Relaxed structures from a DFT study of the reaction PH3(g) → PH2* + H* (dissociative adsorption) at the two atoms of one dimer (bare Si and bare Si) on clean Si(001)-2×1, strained by +3.0% in its plane

They can include metastable forms and reference structures, such as a clean host or a free molecule. Learned potentials proposed many of the starting structures, and made any amorphous part.

A slab (H35PSi112), relaxed in r2SCAN+rVV10 with the first 64 atoms held:
148
Lattice="15.836 0 0 0 15.836 0 0 0 25" pbc="T T F"
H 1.98 0.826 6
H 5.939 0.826 6
H 9.898 0.826 6
H 13.857 0.826 6
H 1.98 3.134 6
H 5.939 3.134 6
H 9.898 3.134 6
H 13.857 3.134 6
H 1.98 4.785 6
H 5.939 4.785 6
H 9.898 4.785 6
H 13.857 4.785 6
H 1.98 7.093 6
H 5.939 7.093 6
H 9.898 7.093 6
H 13.857 7.093 6
H 1.98 8.743 6
H 5.939 8.743 6
H 9.898 8.743 6
H 13.857 8.743 6
H 1.98 11.052 6
H 5.939 11.052 6
H 9.898 11.052 6
H 13.857 11.052 6
H 1.98 12.703 6
H 5.939 12.703 6
H 9.898 12.703 6
H 13.857 12.703 6
H 1.98 15.011 6
H 5.939 15.011 6
H 9.898 15.011 6
H 13.857 15.011 6
Si 1.98 1.98 6.942
Si 5.939 1.98 6.942
Si 9.898 1.98 6.942
Si 13.857 1.98 6.942
Si 1.98 5.939 6.942
Si 5.939 5.939 6.942
Si 9.898 5.939 6.942
Si 13.857 5.939 6.942
Si 1.98 9.898 6.942
Si 5.939 9.898 6.942
Si 9.898 9.898 6.942
Si 13.857 9.898 6.942
Si 1.98 13.857 6.942
Si 5.939 13.857 6.942
Si 9.898 13.857 6.942
Si 13.857 13.857 6.942
Si 0 1.98 8.273
Si 3.959 1.98 8.273
Si 7.918 1.98 8.273
Si 11.877 1.98 8.273
Si 0 5.939 8.273
Si 3.959 5.939 8.273
Si 7.918 5.939 8.273
Si 11.877 5.939 8.273
Si 0 9.898 8.273
Si 3.959 9.898 8.273
Si 7.918 9.898 8.273
Si 11.877 9.898 8.273
Si 0 13.857 8.273
Si 3.959 13.857 8.273
Si 7.918 13.857 8.273
Si 11.877 13.857 8.273
Si 4.014 0 9.6
Si 7.902 0 9.602
Si 11.937 0 9.597
Si 15.822 0 9.601
Si 3.975 3.959 9.602
Si 7.856 3.96 9.598
Si 11.891 3.96 9.602
Si 15.782 3.961 9.599
Si 4.021 7.918 9.597
Si 7.902 7.918 9.603
Si 11.938 7.918 9.593
Si 15.825 7.918 9.602
Si 3.975 11.877 9.602
Si 7.856 11.876 9.598
Si 11.892 11.876 9.602
Si 15.782 11.875 9.599
Si 2.007 0 10.828
Si 9.929 0 10.821
Si 1.953 3.964 10.827
Si 9.863 3.962 10.821
Si 2.015 7.918 10.824
Si 9.933 7.918 10.815
Si 1.953 11.872 10.827
Si 9.863 11.874 10.821
Si 5.963 0.001 11.036
Si 13.884 0 11.033
Si 5.912 3.964 11.037
Si 13.832 3.959 11.032
Si 5.964 7.918 11.037
Si 13.882 7.918 11.026
Si 5.912 11.872 11.037
Si 13.832 11.877 11.032
Si 1.976 1.981 12.11
Si 9.895 1.981 12.106
Si 1.987 5.937 12.105
Si 9.899 5.943 12.105
Si 1.987 9.899 12.106
Si 9.899 9.893 12.105
Si 1.976 13.855 12.109
Si 9.896 13.856 12.105
Si 5.935 1.982 12.42
Si 13.858 1.98 12.419
Si 5.926 5.943 12.427
Si 13.858 5.942 12.413
Si 5.926 9.894 12.426
Si 13.858 9.894 12.413
Si 5.935 13.854 12.42
Si 13.858 13.856 12.419
Si 3.827 1.896 13.622
Si 11.75 1.885 13.618
Si 0.124 2.083 13.627
Si 8.042 2.08 13.622
Si 8.043 5.85 13.623
Si 0.143 5.863 13.581
Si 11.754 6.042 13.62
Si 3.823 6.064 13.646
Si 3.824 9.772 13.646
Si 11.754 9.794 13.621
Si 0.143 9.973 13.582
Si 8.043 9.985 13.622
Si 0.124 13.753 13.626
Si 8.043 13.758 13.62
Si 3.827 13.94 13.621
Si 11.75 13.953 13.617
Si 0.996 0 14.333
Si 8.922 0.001 14.33
Si 2.957 3.986 14.319
Si 10.873 3.965 14.329
Si 8.935 7.917 14.349
Si 2.957 11.851 14.318
Si 10.875 11.872 14.328
Si 0.913 7.918 14.544
Si 3.219 0 14.946
Si 0.727 3.984 14.946
Si 0.727 11.852 14.947
Si 11.147 0.001 14.964
Si 8.647 3.965 14.969
Si 11.174 7.918 15.002
Si 8.65 11.872 14.964
Si 3.277 7.918 15.106
P 15.806 7.916 16.628
H 14.395 7.915 16.67
H 0.294 6.818 17.445
H 0.292 9.013 17.446

A slab (H35PSi112), relaxed in r2SCAN+rVV10 with the first 64 atoms held:
148
Lattice="15.836 0 0 0 15.836 0 0 0 25" pbc="T T F"
H 1.98 0.826 6
H 5.939 0.826 6
H 9.898 0.826 6
H 13.857 0.826 6
H 1.98 3.134 6
H 5.939 3.134 6
H 9.898 3.134 6
H 13.857 3.134 6
H 1.98 4.785 6
H 5.939 4.785 6
H 9.898 4.785 6
H 13.857 4.785 6
H 1.98 7.093 6
H 5.939 7.093 6
H 9.898 7.093 6
H 13.857 7.093 6
H 1.98 8.743 6
H 5.939 8.743 6
H 9.898 8.743 6
H 13.857 8.743 6
H 1.98 11.052 6
H 5.939 11.052 6
H 9.898 11.052 6
H 13.857 11.052 6
H 1.98 12.703 6
H 5.939 12.703 6
H 9.898 12.703 6
H 13.857 12.703 6
H 1.98 15.011 6
H 5.939 15.011 6
H 9.898 15.011 6
H 13.857 15.011 6
Si 1.98 1.98 6.942
Si 5.939 1.98 6.942
Si 9.898 1.98 6.942
Si 13.857 1.98 6.942
Si 1.98 5.939 6.942
Si 5.939 5.939 6.942
Si 9.898 5.939 6.942
Si 13.857 5.939 6.942
Si 1.98 9.898 6.942
Si 5.939 9.898 6.942
Si 9.898 9.898 6.942
Si 13.857 9.898 6.942
Si 1.98 13.857 6.942
Si 5.939 13.857 6.942
Si 9.898 13.857 6.942
Si 13.857 13.857 6.942
Si 0 1.98 8.273
Si 3.959 1.98 8.273
Si 7.918 1.98 8.273
Si 11.877 1.98 8.273
Si 0 5.939 8.273
Si 3.959 5.939 8.273
Si 7.918 5.939 8.273
Si 11.877 5.939 8.273
Si 0 9.898 8.273
Si 3.959 9.898 8.273
Si 7.918 9.898 8.273
Si 11.877 9.898 8.273
Si 0 13.857 8.273
Si 3.959 13.857 8.273
Si 7.918 13.857 8.273
Si 11.877 13.857 8.273
Si 4.021 -0.001 9.597
Si 7.901 0 9.603
Si 15.824 -0.001 9.602
Si 3.974 3.959 9.602
Si 7.861 3.959 9.601
Si 11.892 3.959 9.602
Si 15.777 3.959 9.597
Si 4.02 7.919 9.597
Si 7.901 7.918 9.603
Si 11.933 7.92 9.6
Si 15.824 7.919 9.602
Si 3.973 11.877 9.602
Si 7.855 11.877 9.597
Si 11.889 11.877 9.602
Si 15.776 11.877 9.592
Si 11.933 15.834 9.599
Si 1.947 3.958 10.821
Si 9.87 3.959 10.827
Si 2.015 7.922 10.823
Si 9.924 7.923 10.826
Si 1.943 11.877 10.816
Si 9.861 11.877 10.823
Si 2.016 15.832 10.823
Si 9.924 15.831 10.825
Si 13.884 0 11.033
Si 5.912 3.958 11.037
Si 13.831 3.958 11.034
Si 5.964 7.923 11.037
Si 13.884 7.918 11.033
Si 5.911 11.877 11.037
Si 13.833 11.877 11.026
Si 5.964 15.831 11.038
Si 1.982 1.978 12.106
Si 9.901 1.977 12.109
Si 1.981 5.94 12.105
Si 9.901 5.94 12.108
Si 1.977 9.903 12.106
Si 9.89 9.895 12.105
Si 1.978 13.851 12.106
Si 9.89 13.858 12.104
Si 5.939 1.976 12.421
Si 13.859 1.979 12.419
Si 5.939 5.942 12.421
Si 13.858 5.939 12.419
Si 5.949 9.902 12.427
Si 13.859 9.902 12.412
Si 5.948 13.852 12.428
Si 13.859 13.852 12.413
Si 3.832 1.877 13.626
Si 11.755 1.876 13.625
Si 0.13 2.074 13.621
Si 8.049 2.062 13.62
Si 0.129 5.841 13.619
Si 8.049 5.856 13.619
Si 3.831 6.04 13.623
Si 11.755 6.042 13.624
Si 3.832 9.809 13.625
Si 11.736 9.823 13.578
Si 0.125 10.005 13.624
Si 8.052 10.023 13.645
Si 0.126 13.75 13.624
Si 8.053 13.732 13.645
Si 3.832 13.947 13.626
Si 11.736 13.931 13.577
Si 2.955 3.958 14.333
Si 10.882 3.959 14.331
Si 1.003 7.925 14.328
Si 8.921 7.946 14.318
Si 1.006 15.828 14.33
Si 8.921 15.809 14.318
Si 2.942 11.878 14.354
Si 10.967 11.877 14.543
Si 8.659 3.959 14.942
Si 11.152 7.944 14.943
Si 11.152 15.81 14.942
Si 0.731 3.958 14.969
Si 3.225 7.924 14.972
Si 0.7 11.877 15.014
Si 3.23 15.83 14.98
Si 8.602 11.877 15.103
P 11.942 11.883 16.612
H 13.353 11.887 16.62
H 11.64 10.787 17.441
H 11.634 12.982 17.434

A slab (H35PSi112), relaxed in r2SCAN+rVV10 with the first 64 atoms held:
148
Lattice="15.836 0 0 0 15.836 0 0 0 25" pbc="T T F"
H 1.98 0.826 6
H 5.939 0.826 6
H 9.898 0.826 6
H 13.857 0.826 6
H 1.98 3.134 6
H 5.939 3.134 6
H 9.898 3.134 6
H 13.857 3.134 6
H 1.98 4.785 6
H 5.939 4.785 6
H 9.898 4.785 6
H 13.857 4.785 6
H 1.98 7.093 6
H 5.939 7.093 6
H 9.898 7.093 6
H 13.857 7.093 6
H 1.98 8.743 6
H 5.939 8.743 6
H 9.898 8.743 6
H 13.857 8.743 6
H 1.98 11.052 6
H 5.939 11.052 6
H 9.898 11.052 6
H 13.857 11.052 6
H 1.98 12.703 6
H 5.939 12.703 6
H 9.898 12.703 6
H 13.857 12.703 6
H 1.98 15.011 6
H 5.939 15.011 6
H 9.898 15.011 6
H 13.857 15.011 6
Si 1.98 1.98 6.942
Si 5.939 1.98 6.942
Si 9.898 1.98 6.942
Si 13.857 1.98 6.942
Si 1.98 5.939 6.942
Si 5.939 5.939 6.942
Si 9.898 5.939 6.942
Si 13.857 5.939 6.942
Si 1.98 9.898 6.942
Si 5.939 9.898 6.942
Si 9.898 9.898 6.942
Si 13.857 9.898 6.942
Si 1.98 13.857 6.942
Si 5.939 13.857 6.942
Si 9.898 13.857 6.942
Si 13.857 13.857 6.942
Si 0 1.98 8.273
Si 3.959 1.98 8.273
Si 7.918 1.98 8.273
Si 11.877 1.98 8.273
Si 0 5.939 8.273
Si 3.959 5.939 8.273
Si 7.918 5.939 8.273
Si 11.877 5.939 8.273
Si 0 9.898 8.273
Si 3.959 9.898 8.273
Si 7.918 9.898 8.273
Si 11.877 9.898 8.273
Si 0 13.857 8.273
Si 3.959 13.857 8.273
Si 7.918 13.857 8.273
Si 11.877 13.857 8.273
Si 4.014 0 9.6
Si 7.901 0 9.602
Si 11.937 0 9.598
Si 15.822 0 9.601
Si 3.974 3.959 9.603
Si 7.855 3.96 9.598
Si 11.891 3.96 9.602
Si 15.781 3.961 9.599
Si 4.02 7.918 9.596
Si 7.901 7.918 9.603
Si 11.939 7.918 9.592
Si 15.825 7.918 9.601
Si 3.974 11.877 9.602
Si 7.856 11.876 9.598
Si 11.891 11.876 9.602
Si 15.782 11.875 9.6
Si 2.008 0 10.829
Si 9.929 0.001 10.821
Si 1.952 3.964 10.827
Si 9.862 3.963 10.822
Si 2.015 7.918 10.823
Si 9.933 7.918 10.814
Si 1.953 11.872 10.828
Si 9.863 11.873 10.822
Si 5.962 0.001 11.036
Si 13.884 0.001 11.034
Si 5.911 3.964 11.037
Si 13.832 3.959 11.032
Si 5.964 7.918 11.036
Si 13.882 7.918 11.026
Si 5.911 11.872 11.038
Si 13.832 11.876 11.032
Si 1.976 1.981 12.11
Si 9.895 1.981 12.106
Si 1.986 5.937 12.105
Si 9.899 5.944 12.104
Si 1.986 9.899 12.105
Si 9.9 9.893 12.105
Si 1.976 13.855 12.11
Si 9.896 13.856 12.104
Si 5.933 1.982 12.42
Si 13.859 1.981 12.419
Si 5.925 5.943 12.427
Si 13.858 5.942 12.413
Si 5.925 9.893 12.427
Si 13.859 9.893 12.413
Si 5.933 13.854 12.42
Si 13.86 13.856 12.419
Si 3.826 1.895 13.623
Si 11.75 1.886 13.616
Si 0.125 2.085 13.628
Si 8.042 2.082 13.621
Si 0.144 5.863 13.581
Si 8.042 5.851 13.623
Si 11.754 6.043 13.621
Si 3.822 6.064 13.645
Si 3.822 9.771 13.646
Si 11.755 9.792 13.62
Si 0.145 9.974 13.582
Si 8.042 9.985 13.622
Si 0.125 13.752 13.627
Si 8.043 13.756 13.619
Si 3.826 13.942 13.622
Si 11.75 13.952 13.615
Si 0.997 0.001 14.332
Si 8.92 0.001 14.328
Si 2.953 3.986 14.317
Si 10.871 3.967 14.327
Si 2.953 11.85 14.316
Si 10.873 11.87 14.325
Si 8.935 7.917 14.35
Si 0.912 7.919 14.545
Si 3.219 0 14.952
Si 11.144 0.001 14.959
Si 0.725 3.985 14.954
Si 8.647 3.966 14.97
Si 11.177 7.918 15.006
Si 0.725 11.851 14.954
Si 8.649 11.871 14.965
Si 3.276 7.917 15.106
P 15.772 7.905 16.614
H 14.361 7.952 16.619
H 0.197 6.769 17.403
H 0.272 8.962 17.478
